Relaxed structures from a DFT study of CH2C(CH2)NCHCH adsorbed on Ni/Si-terminated NiSi(010) (axes b < a < c)

They can include metastable forms and reference structures, such as a clean host or a free molecule. Learned potentials proposed many of the starting structures, and made any amorphous part.

A slab (C5H6NNi40Si40), relaxed in rev-vdW-DF2 with the first 32 atoms held:
92
Lattice="11.2008 0 0 -5.6004 10.3126 0 0 0 22.5" pbc="T T F"
Ni 1.742 0.04 6
Ni 7.342 0.04 6
Si -0.473 0.931 6
Si 5.128 0.931 6
Ni 1.058 2.618 6
Ni 6.659 2.618 6
Si 3.273 3.509 6
Si 8.873 3.509 6
Ni 1.742 5.196 6
Ni 7.343 5.196 6
Si -0.473 6.087 6
Si 5.128 6.087 6
Ni 1.058 7.774 6
Ni 6.659 7.774 6
Si -2.328 8.666 6
Si 3.273 8.666 6
Si 2.328 1.647 7.682
Si 7.928 1.647 7.682
Ni -1.058 2.538 7.682
Ni 4.542 2.538 7.682
Si 0.473 4.225 7.682
Si 6.073 4.225 7.682
Ni -1.742 5.117 7.682
Ni 3.858 5.117 7.682
Si -3.273 6.803 7.682
Si 2.328 6.803 7.682
Ni -1.058 7.695 7.682
Ni 4.542 7.695 7.682
Si 0.473 9.382 7.682
Si 6.073 9.382 7.682
Ni -1.742 10.273 7.682
Ni 3.858 10.273 7.682
Ni 7.369 0.046 9.349
Si 5.177 0.934 9.307
Ni 1.033 2.622 9.349
Si 3.255 3.534 9.322
Ni 1.749 5.209 9.342
Si -0.45 6.108 9.335
Si 5.138 6.084 9.342
Ni 6.639 7.79 9.337
Si -2.37 8.666 9.325
Ni 1.711 0.045 9.4
Si -0.488 0.917 9.371
Ni 6.68 2.622 9.358
Si 8.879 3.49 9.372
Ni 7.348 5.206 9.38
Ni 1.077 7.803 9.401
Si 3.283 8.673 9.353
Ni 4.535 2.548 10.942
Ni -1.725 10.299 10.928
Si 2.368 1.683 10.978
Si 0.425 4.207 11.002
Si 6.049 4.213 11.008
Ni -1.735 5.137 10.978
Si 2.357 6.751 11.032
Si -3.264 6.871 11.037
Ni -1.083 7.724 10.977
Ni 4.539 7.667 11.024
Si 0.447 9.456 11.046
Si 7.922 1.57 11.087
Ni -1.085 2.496 11.094
Ni 3.896 5.11 11.063
Si 6.07 9.327 11.128
Ni 3.888 10.244 11.093
Ni 7.361 5.233 12.447
Ni 0.995 7.787 12.44
Ni 1.814 0.129 12.503
Ni 1.111 2.667 12.519
Ni 6.626 2.657 12.546
Ni 1.728 5.176 12.533
Si 8.768 3.519 12.616
Si -0.397 6.039 12.615
Si 3.103 8.61 12.575
Si -2.343 8.708 12.643
Ni 7.253 0.083 12.739
Si -0.354 0.947 12.743
Si 5.088 0.96 12.653
Si 3.243 3.456 12.677
Si 5.238 6.107 12.663
Ni 6.758 7.818 12.734
N 3.779 8.748 14.238
C 5.405 6.924 14.326
C 10.113 0.761 14.555
C 3.421 10.082 14.629
C 4.829 8.098 14.794
C 7.701 0.048 14.902
H 9.794 1.749 14.916
H 6.086 6.444 15.036
H 1.413 9.545 15.131
H -0.219 0.437 15.151
H 7.433 1.047 15.247
H 5.195 8.525 15.737

A slab (C5H6NNi40Si40), relaxed in rev-vdW-DF2 with the first 32 atoms held:
92
Lattice="11.2008 0 0 -5.6004 10.3126 0 0 0 22.5" pbc="T T F"
Ni 1.742 0.04 6
Ni 7.342 0.04 6
Si -0.473 0.931 6
Si 5.128 0.931 6
Ni 1.058 2.618 6
Ni 6.659 2.618 6
Si 3.273 3.509 6
Si 8.873 3.509 6
Ni 1.742 5.196 6
Ni 7.343 5.196 6
Si -0.473 6.087 6
Si 5.128 6.087 6
Ni 1.058 7.774 6
Ni 6.659 7.774 6
Si -2.328 8.666 6
Si 3.273 8.666 6
Si 2.328 1.647 7.682
Si 7.928 1.647 7.682
Ni -1.058 2.538 7.682
Ni 4.542 2.538 7.682
Si 0.473 4.225 7.682
Si 6.073 4.225 7.682
Ni -1.742 5.117 7.682
Ni 3.858 5.117 7.682
Si -3.273 6.803 7.682
Si 2.328 6.803 7.682
Ni -1.058 7.695 7.682
Ni 4.542 7.695 7.682
Si 0.473 9.382 7.682
Si 6.073 9.382 7.682
Ni -1.742 10.273 7.682
Ni 3.858 10.273 7.682
Si -0.425 0.93 9.319
Si 8.824 3.515 9.295
Ni 1.775 5.192 9.345
Ni 7.331 5.21 9.344
Si -0.443 6.106 9.318
Si -2.332 8.682 9.344
Si 3.25 8.678 9.335
Ni 1.762 0.056 9.35
Ni 7.314 0.052 9.393
Si 5.103 0.927 9.375
Ni 1.098 2.622 9.394
Ni 6.627 2.62 9.353
Si 3.292 3.49 9.372
Si 5.131 6.09 9.363
Ni 1.056 7.798 9.352
Ni 6.665 7.803 9.397
Ni -1.072 2.555 10.909
Ni -1.737 5.109 10.933
Si 7.97 1.684 10.995
Si 0.43 4.249 10.964
Si 6.053 4.193 11.032
Si -3.236 6.789 11.018
Si 2.39 6.798 10.987
Ni -1.08 7.684 11.002
Ni 4.542 7.725 10.994
Ni 3.867 10.295 10.963
Si 2.333 1.582 11.14
Ni 4.515 2.51 11.094
Ni 3.887 5.093 11.074
Si 0.423 9.374 11.071
Si -5.139 9.465 11.061
Ni -1.734 10.249 11.094
Ni 7.366 0.102 12.503
Ni 1.001 2.714 12.5
Ni 1.707 5.239 12.482
Ni 7.376 5.206 12.525
Ni 1.083 7.756 12.497
Ni 6.645 7.818 12.461
Si -0.503 1.01 12.623
Ni 6.749 2.666 12.551
Si -0.415 6.036 12.608
Si 5.245 6.088 12.616
Si 3.178 8.652 12.614
Si 5.225 0.972 12.73
Si 3.199 3.543 12.735
Si 8.897 3.491 12.67
Si -2.438 8.649 12.651
Ni 1.604 0.102 12.796
N 4.323 0.955 14.31
C -1.734 8.858 14.418
C 3.866 3.348 14.473
H -0.643 8.759 14.485
C -2.19 10.262 14.611
C 2.089 0.247 14.944
C 4.182 2.165 15.033
H 3.835 4.22 15.136
H -2.229 8.161 15.108
H 1.811 1.276 15.175
H -4.13 9.775 15.385
H 4.348 2.061 16.113

A slab (C5H6NNi40Si40), relaxed in rev-vdW-DF2 with the first 32 atoms held:
92
Lattice="11.2008 0 0 -5.6004 10.3126 0 0 0 22.5" pbc="T T F"
Ni 1.742 0.04 6
Ni 7.342 0.04 6
Si -0.473 0.931 6
Si 5.128 0.931 6
Ni 1.058 2.618 6
Ni 6.659 2.618 6
Si 3.273 3.509 6
Si 8.873 3.509 6
Ni 1.742 5.196 6
Ni 7.343 5.196 6
Si -0.473 6.087 6
Si 5.128 6.087 6
Ni 1.058 7.774 6
Ni 6.659 7.774 6
Si -2.328 8.666 6
Si 3.273 8.666 6
Si 2.328 1.647 7.682
Si 7.928 1.647 7.682
Ni -1.058 2.538 7.682
Ni 4.542 2.538 7.682
Si 0.473 4.225 7.682
Si 6.073 4.225 7.682
Ni -1.742 5.117 7.682
Ni 3.858 5.117 7.682
Si -3.273 6.803 7.682
Si 2.328 6.803 7.682
Ni -1.058 7.695 7.682
Ni 4.542 7.695 7.682
Si 0.473 9.382 7.682
Si 6.073 9.382 7.682
Ni -1.742 10.273 7.682
Ni 3.858 10.273 7.682
Ni 1.756 0.057 9.348
Si 5.133 0.895 9.341
Ni 6.646 2.62 9.345
Si 3.254 3.494 9.332
Si 8.861 3.514 9.337
Ni 7.359 5.203 9.334
Si -0.471 6.074 9.346
Si 5.164 6.095 9.329
Ni 1.042 7.777 9.328
Si -2.334 8.666 9.34
Si 3.235 8.707 9.323
Ni 7.32 0.072 9.411
Si -0.468 0.962 9.359
Ni 1.075 2.628 9.419
Ni 1.751 5.192 9.358
Ni 6.676 7.808 9.405
Ni 4.536 7.749 10.922
Ni 9.455 0.033 11.027
Ni 4.533 2.487 10.954
Ni -1.115 2.59 11.049
Si 0.46 4.244 11.043
Si 6.06 4.213 10.993
Ni 3.896 5.106 10.973
Si -3.245 6.754 11.039
Si 2.382 6.811 10.974
Ni -1.074 7.646 11.011
Si 0.451 9.3 11.044
Si 6.048 9.487 11.049
Si 2.382 1.581 11.106
Si 7.867 1.724 11.104
Ni -1.728 5.094 11.056
Ni -1.726 10.212 11.062
Ni 6.611 7.83 12.43
Ni 7.362 0.034 12.504
Ni 1.155 2.709 12.539
Ni 1.824 5.231 12.532
Ni 1.138 7.755 12.55
Si 5.256 0.823 12.643
Si -0.413 1.038 12.634
Ni 7.247 5.254 12.577
Si 5.121 6.167 12.597
Si -2.446 8.6 12.639
Si 3.249 8.624 12.637
Ni 6.445 2.742 12.731
Si 8.679 3.517 12.709
Si 3.386 3.577 12.688
Si -0.321 6.042 12.656
Ni 1.668 0.091 12.764
C 4.866 3.188 14.012
N 4.258 0.894 14.21
C -1.838 8.824 14.449
H 5.056 4.072 14.635
H -0.754 8.724 14.592
C -2.302 10.236 14.572
C 4.278 2.12 14.739
C 2.01 0.287 14.924
H 1.753 1.334 15.085
H -2.38 8.143 15.119
H -4.244 9.857 15.385
H 3.788 2.258 15.712
